Relaxed point defects in Sc2Os (Pnma)

Each is one defect in a periodic cell, named by the atoms that it adds and removes. Nearby atoms may have rearranged, and its site needn't be the most stable one. Unless it was free, the lattice is the bulk crystal's, which may come from another functional.

One interstitial He atom (HeOs16Sc32), relaxed in r2SCAN with the lattice free:
49
Lattice="6.9989 7.8503 -0.0134 -6.9825 0 -8.5713 13.965 15.7006 17.1427" pbc="T T T"
Os -5.206 0.943 -7.407
Sc -3.347 2.942 -7.097
Sc 0.137 6.918 -5.714
Os -1.761 4.906 -5.444
Sc 2.426 8.839 -4.757
Sc -2.416 2.93 -3.81
Os 1.813 6.885 -3.101
Sc -0.128 4.906 -2.845
Sc 3.361 8.917 -1.428
Os 5.469 10.766 -1.266
Sc 1.122 2.928 -0.476
Sc 1.122 6.885 -0.476
Sc 5.952 8.831 0.481
Sc 6.011 12.757 0.479
Os 1.605 4.906 1.237
Os 1.777 8.87 1.164
Sc 3.636 6.871 1.475
Sc 3.651 10.767 1.549
Sc 7.123 10.765 2.823
Sc 7.123 14.748 2.823
Os 5.043 8.855 3.028
Os 5.348 12.757 3.247
Sc 9.411 12.757 3.788
Sc 9.409 16.675 3.814
Sc 4.567 6.883 4.761
Sc 4.55 10.771 4.803
Os 8.856 10.819 5.526
Os 8.856 14.695 5.526
Sc 6.822 12.757 5.74
Sc 6.856 8.855 5.826
Sc 10.374 12.757 6.93
Sc 10.344 16.597 7.143
Os 12.452 14.748 7.306
Os 12.282 18.62 7.378
Sc 8.041 10.871 8.143
Sc 8.041 14.642 8.143
He 10.969 12.757 9.063
Sc 12.934 16.682 9.052
Sc 12.816 20.607 9.057
Os 8.283 12.757 9.986
Sc 10.634 14.746 10.12
Sc 14.102 18.596 11.429
Os 12.025 16.659 11.6
Sc 16.414 20.607 12.374
Sc 11.532 14.743 13.374
Os 15.778 18.628 14.042
Sc 13.838 16.659 14.397
Sc 17.317 20.607 15.62
Os 19.264 22.594 15.949
